Relaxed point defects in FeWPt2 (P4/mmm)

Each is one defect in a periodic cell, named by the atoms that it adds and removes. Nearby atoms may have rearranged, and its site needn't be the most stable one. Unless it was free, the lattice is the bulk crystal's, which may come from another functional.

One Fe vacancy (Fe15Pt32W16, net moment 3.7 μB), relaxed in r2SCAN:
63
Lattice="-7.6533 -7.6533 0 7.6533 0 -7.9494 15.3066 -15.3066 -15.8988" pbc="T T T"
Pt 15.307 -21.048 -21.865
Pt 17.221 -19.134 -21.865
Pt 19.134 -17.221 -21.865
Pt 21.048 -15.307 -21.865
W 13.391 -21.044 -19.876
W 13.391 -17.222 -19.871
Fe 15.307 -15.307 -19.856
W 17.222 -13.391 -19.871
Pt 9.567 -19.134 -17.882
Pt 11.481 -17.221 -17.882
Pt 13.395 -15.307 -17.882
Pt 15.307 -13.395 -17.882
W 9.563 -17.216 -15.899
Fe 11.496 -15.307 -15.899
W 13.435 -13.435 -15.899
Fe 15.307 -11.496 -15.899
Pt 7.653 -17.222 -13.908
Pt 5.738 -15.307 -13.908
Pt 9.568 -15.307 -13.908
Pt 7.653 -13.392 -13.908
Pt 11.481 -13.393 -13.915
Pt 9.567 -11.479 -13.915
Pt 13.393 -11.481 -13.915
Pt 11.479 -9.567 -13.915
W 5.738 -13.391 -11.922
Fe 7.653 -11.48 -11.924
Fe 11.48 -11.48 -11.924
W 9.569 -9.569 -11.927
Fe 11.48 -7.653 -11.924
Pt 3.828 -13.393 -9.933
Pt 1.914 -11.479 -9.933
Pt 5.739 -11.481 -9.933
Pt 3.826 -9.567 -9.933
Pt 7.653 -9.568 -9.94
Pt 5.738 -7.653 -9.94
Pt 9.568 -7.653 -9.94
Pt 7.653 -5.738 -9.94
W 1.909 -13.397 -7.949
Fe 3.827 -11.48 -7.949
W 5.744 -9.563 -7.949
W 1.872 -9.525 -7.949
Fe 3.81 -7.653 -7.949
Fe 7.653 -7.653 -7.949
W 5.744 -5.744 -7.949
Fe 7.653 -3.81 -7.949
Pt 0 -9.565 -5.967
Pt 1.912 -7.653 -5.967
Pt 3.826 -5.739 -5.966
Pt 5.739 -3.826 -5.966
W -1.916 -9.569 -3.977
Fe 0 -7.653 -3.992
W 1.916 -5.738 -3.977
Fe 0 -3.827 -3.975
Fe 3.827 -3.827 -3.975
W 1.916 -1.916 -3.972
Fe 3.827 0 -3.975
Pt -5.742 -7.653 -1.983
Pt -3.828 -5.739 -1.984
Pt -1.914 -3.826 -1.984
Pt 0 -1.912 -1.983
W -5.782 -5.782 0
Fe -3.827 -3.827 0
W -1.872 -1.872 0
